Relaxed crystal structures

CaMnAs (P4/nmm), relaxed in r2SCAN:
{"group": "P4/nmm", "origin": 2, "cell": {"a": 4.1, "c": 7.444}, "sites": [["Mn", "2a", 0.75, 0.25, 0], ["Ca", "2c", 0.25, 0.25, 0.3384], ["As", "2c", 0.25, 0.25, 0.7618]]}

ScMnGa (P4/nmm), relaxed in r2SCAN:
{"group": "P4/nmm", "origin": 2, "cell": {"a": 3.93, "c": 6.986}, "sites": [["Mn", "2a", 0.75, 0.25, 0], ["Sc", "2c", 0.25, 0.25, 0.3377], ["Ga", "2c", 0.25, 0.25, 0.7529]]}

KVAs (P4/nmm), relaxed in r2SCAN:
{"group": "P4/nmm", "origin": 2, "cell": {"a": 4.034, "c": 11.023}, "sites": [["V", "2a", 0.75, 0.25, 0], ["K", "2c", 0.25, 0.25, 0.291], ["As", "2c", 0.25, 0.25, 0.8632]]}

YMnNi (P21/m), relaxed in r2SCAN:
{"group": "P2_1/m", "cell": {"a": 4.059, "b": 3.777, "c": 7.293, "beta": 90.12}, "sites": [["Y", "2e", 0.2488, 0.25, 0.1607], ["Mn", "2e", 0.7598, 0.25, 0.4963], ["Ni", "2e", 0.2726, 0.25, 0.7263]]}
